Relaxed point defects in Sr7W4O19 (C2/m)

Each is one defect in a periodic cell, named by the atoms that it adds and removes. Nearby atoms may have rearranged, and its site needn't be the most stable one. Unless it was free, the lattice is the bulk crystal's, which may come from another functional.

P in place of one O atom (O56PSr21W12, charge +3), loosely relaxed in HSE06:
90
Lattice="-1.4906 0 10.3359 6.8632 -8.3958 0.0035 6.8632 8.3958 0.0035" pbc="T T T"
O 6.912 -5.554 0.018
O 6.913 5.551 0.019
Sr 2.667 -2.986 0.758
Sr 2.667 2.985 0.762
Sr 9.718 -0.002 0.867
O 9.357 -2.816 1.169
O 9.352 2.817 1.167
O 11.945 -1.423 1.314
P 3.5 -0.004 1.293
O 11.945 1.419 1.314
O 5.073 -4.218 1.42
O 5.077 4.211 1.423
O 4.598 -1.22 1.546
O 4.591 1.217 1.541
W 6.158 -5.606 1.852
W 6.246 0.002 1.895
W 6.159 5.602 1.853
O 0.873 -1.354 2.092
O 7.336 -1.43 2.067
O 0.878 1.366 2.093
O 7.314 1.452 2.063
O 7.61 -4.329 2.293
O 7.621 4.344 2.299
W 8.86 -2.857 2.94
W 8.859 2.853 2.939
W 1.822 -0.002 3.206
Sr 5.151 -2.783 3.547
O 9.778 -1.383 3.476
Sr 11.963 -0.003 3.485
O 9.766 1.366 3.458
Sr 5.149 2.774 3.548
O 5.784 -5.763 3.649
O 3.083 4.299 3.647
O 5.786 5.762 3.649
O 3.09 -4.314 3.652
O 5.796 0.001 3.696
O 2.914 -1.323 3.836
O 2.918 1.317 3.837
O 7.589 -2.732 4.37
O 7.59 2.734 4.37
O 0.506 0.006 4.511
Sr 8.086 -5.521 4.745
Sr 8.087 5.511 4.747
Sr 8.166 -0.006 4.806
Sr 4.161 -5.641 5.671
Sr 4.177 -0.004 5.668
Sr 4.159 5.637 5.666
O 4.642 -2.885 5.934
O 11.396 0.001 5.905
O 4.644 2.885 5.935
O 6.528 -5.604 6.648
O 6.527 5.6 6.646
O 9.196 -4.212 6.739
O 6.598 -0.003 6.721
O 9.198 4.208 6.742
Sr 7.004 -2.762 6.845
O 2.368 -1.476 6.769
O 9.205 -1.368 6.841
O 9.204 1.363 6.839
O 2.37 1.472 6.767
Sr 7.005 2.757 6.845
Sr -0.016 -0.001 6.864
W 3.39 -2.861 7.385
W 3.39 2.859 7.384
W 10.248 -0.001 7.456
O 4.732 -6.972 8.122
O 4.675 -4.322 8.115
O 4.739 -1.369 8.052
O 4.742 1.368 8.051
O 4.67 4.324 8.115
O 4.735 6.974 8.121
W 6.141 -5.598 8.438
W 6.14 5.596 8.436
W 6.098 -0.002 8.48
O 7.221 -4.2 8.946
Sr 2.673 0 8.874
O 7.218 4.196 8.943
O 0.363 -1.445 8.99
O 0.362 1.441 8.991
O 7.157 -1.339 9.138
O 7.159 1.333 9.138
O 2.908 -2.824 9.166
O 9.733 -0.001 9.222
O 2.908 2.82 9.164
Sr 9.543 -2.746 9.38
Sr 9.544 2.746 9.382
Sr 5.338 -2.846 10.235
Sr 5.338 2.845 10.229
Sr -1.485 -0.001 10.318
O 5.026 -0.001 10.321

P in place of one O atom (O56PSr21W12, charge +2, atomic moments summing to 0.6 μB), loosely relaxed in HSE06:
90
Lattice="-1.4906 0 10.3359 6.8632 -8.3958 0.0035 6.8632 8.3958 0.0035" pbc="T T T"
O 6.923 -5.601 0.011
O 6.89 5.576 0.015
Sr 2.762 -2.898 0.798
Sr 2.633 3.065 0.801
Sr 9.691 0.021 0.857
O 9.258 2.758 1.127
O 9.399 -2.77 1.187
P 3.2 0.17 1.208
O 4.98 -4.308 1.297
O 11.936 -1.436 1.313
O 11.938 1.385 1.359
O 5.09 4.185 1.449
O 5.108 -1.47 1.495
O 4.518 1.094 1.472
W 6.141 -5.621 1.87
W 6.235 -0.076 1.916
W 6.155 5.581 1.853
O 0.818 -1.194 2.069
O 7.078 1.645 2.095
O 7.432 -4.08 2.205
O 7.73 -1.084 2.216
O 7.682 -6.793 2.258
O 7.693 4.478 2.281
W 8.867 -2.841 2.948
W 8.767 2.782 2.897
W 1.845 -0.05 3.246
O 9.656 1.27 3.37
Sr 5.183 -2.923 3.527
Sr 11.959 -0.04 3.487
Sr 5.126 2.662 3.518
O 2.983 4.158 3.526
O 9.914 3.973 3.628
O 5.698 -5.609 3.661
O 9.921 -1.545 3.675
O 5.767 -0.038 3.707
O 5.815 5.772 3.654
O 2.879 -1.407 3.826
O 2.976 1.241 3.878
O 7.591 -2.712 4.383
O 7.553 2.797 4.384
O 0.491 0.153 4.504
Sr 8.061 -5.594 4.723
Sr 8.14 -0.107 4.775
Sr 8.088 5.388 4.763
Sr 4.143 -5.654 5.682
Sr 4.206 -0.073 5.693
Sr 4.17 5.576 5.656
O 4.629 -2.862 5.929
O 11.423 0.032 5.904
O 4.646 2.904 5.932
O 6.51 -5.549 6.646
O 9.187 -4.252 6.72
O 6.587 -0.032 6.705
O 6.534 5.595 6.658
O 2.359 -1.487 6.768
O 9.186 1.316 6.765
O 2.392 1.435 6.787
Sr 7.002 2.727 6.845
O 9.212 4.183 6.784
Sr 6.997 -2.8 6.852
O 9.233 -1.405 6.851
Sr 0.013 -0.035 6.863
W 3.397 -2.859 7.402
W 10.252 -0.005 7.43
W 3.394 2.839 7.385
O 4.68 -6.9 8.096
O 4.698 -4.249 8.146
O 4.726 -1.34 8.068
O 4.776 1.39 8.053
O 4.648 4.359 8.117
O 4.771 7.022 8.111
W 6.136 -5.595 8.448
W 6.138 -0.006 8.49
W 6.146 5.591 8.455
Sr 2.728 -0.007 8.932
O 0.349 1.416 8.916
O 7.233 -4.212 8.973
O 0.37 -1.45 9.007
O 7.24 1.339 9.043
O 7.219 4.197 8.955
O 7.191 -1.361 9.101
O 2.889 -2.783 9.169
O 9.748 0.013 9.205
O 2.91 2.816 9.166
Sr 9.554 -2.724 9.37
Sr 9.54 2.775 9.416
Sr 5.355 2.807 10.234
Sr 5.298 -2.828 10.294
Sr 12.194 0.021 10.301
O 5.202 0.061 10.328

P in place of one O atom (O56PSr21W12, charge +1), loosely relaxed in HSE06:
90
Lattice="-1.4906 0 10.3359 6.8632 -8.3958 0.0035 6.8632 8.3958 0.0035" pbc="T T T"
O 6.997 -5.675 0.051
Sr 2.673 3.044 0.779
Sr 2.802 -2.817 0.855
Sr 9.682 0.029 0.873
O 9.258 2.721 1.13
O 9.4 -2.758 1.182
P 3.076 0.198 1.165
O 4.99 -4.305 1.26
O 11.928 -1.422 1.317
O 11.905 1.407 1.352
O 5.087 4.193 1.424
O 5.206 -1.531 1.496
O 4.54 1.008 1.455
W 6.134 -5.62 1.891
W 6.21 -0.077 1.92
W 6.158 5.596 1.851
O 0.806 -1.253 2.037
O 7.083 1.658 2.118
O 7.451 -4.099 2.201
O 7.759 -1.061 2.243
O 7.678 4.465 2.226
O 7.517 -6.838 2.45
W 8.871 -2.825 2.941
W 8.75 2.788 2.894
W 1.918 -0.092 3.202
O 9.663 1.302 3.41
Sr 5.171 -2.92 3.547
Sr 12.017 -0.025 3.482
Sr 5.127 2.666 3.494
O 2.981 4.162 3.522
O 9.879 4.014 3.603
O 5.795 5.732 3.644
O 5.631 -5.5 3.676
O 9.943 -1.548 3.679
O 5.771 -0.043 3.718
O 2.946 -1.44 3.859
O 2.971 1.232 3.868
O 7.596 -2.716 4.381
O 7.538 2.832 4.386
O 0.531 -0.116 4.5
Sr 8.042 -5.587 4.704
Sr 8.137 -0.109 4.761
Sr 8.081 5.454 4.761
Sr 4.109 -5.632 5.667
Sr 4.202 -0.074 5.699
Sr 4.174 5.577 5.656
O 11.429 0.07 5.893
O 4.642 2.886 5.909
O 4.638 -2.88 5.972
O 6.472 -5.482 6.629
O 9.191 -4.251 6.711
O 6.585 -0.049 6.7
O 6.532 5.58 6.663
O 2.371 -1.471 6.798
O 9.241 -1.394 6.831
Sr 0.028 -0.072 6.836
O 9.174 1.321 6.754
O 2.387 1.442 6.76
Sr 6.997 2.751 6.835
O 9.204 4.202 6.801
Sr 7.013 -2.795 6.853
W 3.394 -2.851 7.434
W 10.255 0.009 7.42
W 3.398 2.836 7.371
O 4.774 1.382 8.041
O 4.664 -6.888 8.099
O 4.741 -1.348 8.095
O 4.653 4.336 8.091
O 4.768 7.023 8.079
O 4.66 -4.261 8.222
W 6.128 -5.594 8.438
W 6.148 -0.005 8.492
W 6.143 5.59 8.47
O 0.355 1.414 8.807
O 7.224 -4.209 8.972
O 0.361 -1.443 8.996
Sr 2.729 0.015 8.967
O 7.249 1.355 9.014
O 7.219 4.204 8.976
O 7.219 -1.352 9.09
O 2.874 -2.749 9.191
O 9.75 0.009 9.195
O 2.91 2.8 9.153
Sr 9.578 -2.702 9.378
Sr 9.518 2.792 9.457
Sr 5.364 2.809 10.246
Sr 5.349 -8.355 10.302
Sr 5.324 -2.832 10.309
O 5.252 0.077 10.334
O 5.34 5.586 10.302

P in place of one O atom (O56PSr21W12, atomic moments summing to 0.9 μB), loosely relaxed in HSE06:
90
Lattice="-1.4906 0 10.3359 6.8632 -8.3958 0.0035 6.8632 8.3958 0.0035" pbc="T T T"
O 6.966 -5.644 0.023
Sr 2.665 3.059 0.808
Sr 2.812 -2.814 0.88
Sr 9.676 0.033 0.891
P 3.124 0.242 1.144
O 9.28 2.722 1.134
O 4.967 -4.312 1.246
O 9.362 -2.771 1.184
O 11.847 -1.471 1.322
O 11.916 1.392 1.349
O 4.643 1.035 1.423
O 5.081 4.163 1.412
O 5.23 -1.541 1.483
W 6.129 -5.613 1.881
W 6.219 -0.078 1.922
W 6.133 5.602 1.886
O 7.142 1.631 2.139
O 7.405 -4.08 2.204
O 7.666 4.436 2.217
O 7.464 7.081 2.175
O 7.552 -6.819 2.35
O 7.782 -1.055 2.257
W 8.753 2.79 2.897
W 8.852 -2.815 2.956
W 1.96 -0.059 3.088
O 9.689 1.318 3.428
Sr 5.167 -2.92 3.539
Sr 12.096 -0.034 3.498
Sr 5.098 2.67 3.498
O 2.941 4.157 3.522
O 9.879 4.023 3.614
O 5.634 -5.537 3.663
O 9.947 -1.56 3.693
O 2.938 -1.47 3.727
O 5.772 -0.062 3.712
O 5.719 5.609 3.682
O 3.003 1.275 3.934
O 7.575 -2.687 4.384
O 7.545 2.822 4.395
O 0.58 0.069 4.541
Sr 8.057 -5.699 4.716
Sr 8.072 5.506 4.723
Sr 8.139 -0.092 4.753
Sr 4.099 -5.649 5.65
Sr 4.151 -0.069 5.649
Sr 4.165 5.563 5.673
O 11.428 0.065 5.9
O 4.648 2.894 5.936
O 4.633 -2.863 5.953
O 6.461 -5.487 6.628
O 9.183 -4.265 6.708
O 6.568 -0.026 6.683
O 6.535 5.599 6.68
Sr 7.012 -2.807 6.841
O 2.367 -1.475 6.781
O 9.237 -1.396 6.833
Sr 0.047 -0.078 6.822
O 9.171 1.313 6.751
O 2.396 1.433 6.818
Sr 7 2.763 6.831
O 9.206 4.201 6.79
W 3.397 -2.851 7.422
W 10.253 0.003 7.424
W 3.401 2.841 7.391
O 4.636 -6.864 8.099
O 4.737 -1.338 8.09
O 4.784 1.402 8.078
O 4.643 4.358 8.094
O 4.771 7.042 8.09
O 4.669 -4.234 8.199
W 6.121 -5.598 8.437
W 6.155 0 8.482
W 6.14 5.595 8.494
O 0.331 1.403 8.814
Sr 2.746 0.012 8.95
O 7.225 -4.217 8.968
O 0.361 -1.443 9.033
O 7.232 -1.361 9.049
O 7.266 1.352 9.002
O 7.211 4.201 8.981
O 2.865 -2.752 9.179
O 9.747 0.008 9.201
O 2.906 2.829 9.17
Sr 9.575 -2.72 9.415
Sr 9.516 2.791 9.454
Sr 5.337 -2.827 10.299
Sr 12.205 0.025 10.329
O 5.308 0.05 10.335
Sr 5.346 2.812 10.281
O 5.324 5.593 10.303

P in place of one O atom (O56PSr21W12, charge -1), relaxed in HSE06:
90
Lattice="-1.4906 0 10.3359 6.8632 -8.3958 0.0035 6.8632 8.3958 0.0035" pbc="T T T"
O 6.961 -5.718 0.027
Sr 6.839 -2.786 0.004
Sr 6.839 2.784 0.006
O 6.965 5.723 0.031
Sr 2.761 -2.935 0.873
Sr 9.564 0 0.916
Sr 2.759 2.928 0.878
P 2.536 -0.005 0.974
O 5.023 -4.252 1.235
O 9.4 -2.773 1.156
O 9.402 2.767 1.156
O 5.028 4.247 1.237
O 5.088 -1.411 1.418
O 11.876 -1.436 1.366
O 5.081 1.403 1.417
O 11.882 1.43 1.366
W 6.128 -5.592 1.902
W 6.126 -0.001 1.888
W 6.128 5.591 1.903
O 7.497 -4.179 2.153
O 7.616 -1.294 2.219
O 7.604 1.307 2.217
O 7.511 4.194 2.152
O 7.451 -6.85 2.472
O 7.433 6.867 2.486
W 8.831 -2.784 2.909
W 8.832 2.781 2.908
W 1.968 -0.002 3.103
O 2.966 -4.213 3.531
Sr 5.173 -2.82 3.512
Sr 12.086 -0.001 3.497
Sr 5.172 2.814 3.513
O 2.96 4.205 3.526
O 9.908 -1.482 3.62
O 9.903 1.473 3.615
O 5.618 -5.406 3.672
O 5.749 -0.002 3.698
O 5.618 5.395 3.673
O 2.995 -1.35 3.804
O 3.002 1.344 3.804
O 7.592 -2.788 4.398
O 7.593 2.792 4.397
O 0.591 0.018 4.536
Sr 8.052 -5.585 4.711
Sr 8.122 -0.004 4.663
Sr 8.052 5.572 4.709
Sr 4.114 -5.584 5.651
Sr 4.162 -0.003 5.659
Sr 4.113 5.578 5.651
O 4.645 -2.881 5.948
O 11.448 -0.002 5.909
O 4.645 2.88 5.951
O 6.463 -5.495 6.643
O 6.462 5.49 6.644
O 6.578 -0.001 6.66
O 9.2 -4.241 6.772
Sr 7.01 -2.804 6.835
O 2.393 -1.45 6.774
O 9.203 -1.357 6.759
Sr 0.067 -0.001 6.821
O 2.396 1.445 6.778
O 9.201 1.352 6.757
Sr 7.011 2.8 6.836
O 9.202 4.236 6.771
W 3.404 -2.831 7.419
W 10.239 -0.002 7.4
W 3.404 2.828 7.421
O 4.69 -6.945 8.101
O 4.762 -1.36 8.075
O 4.765 1.36 8.078
O 4.693 6.945 8.102
O 4.649 -4.272 8.204
O 4.646 4.272 8.209
W 6.136 -5.6 8.475
W 6.17 -0.001 8.464
W 6.135 5.599 8.476
O 0.408 -1.448 8.794
O 0.404 1.443 8.796
O 7.215 -4.21 9.001
O 7.259 -1.367 9.001
O 7.262 1.362 9.001
O 7.212 4.206 9.002
Sr 2.767 0 9.075
O 2.87 -2.738 9.174
O 9.707 -0.002 9.174
O 2.869 2.734 9.177
Sr 9.543 -2.767 9.46
Sr 9.545 2.765 9.457
O 5.36 -0.001 10.314
Sr 12.054 -0.001 10.293
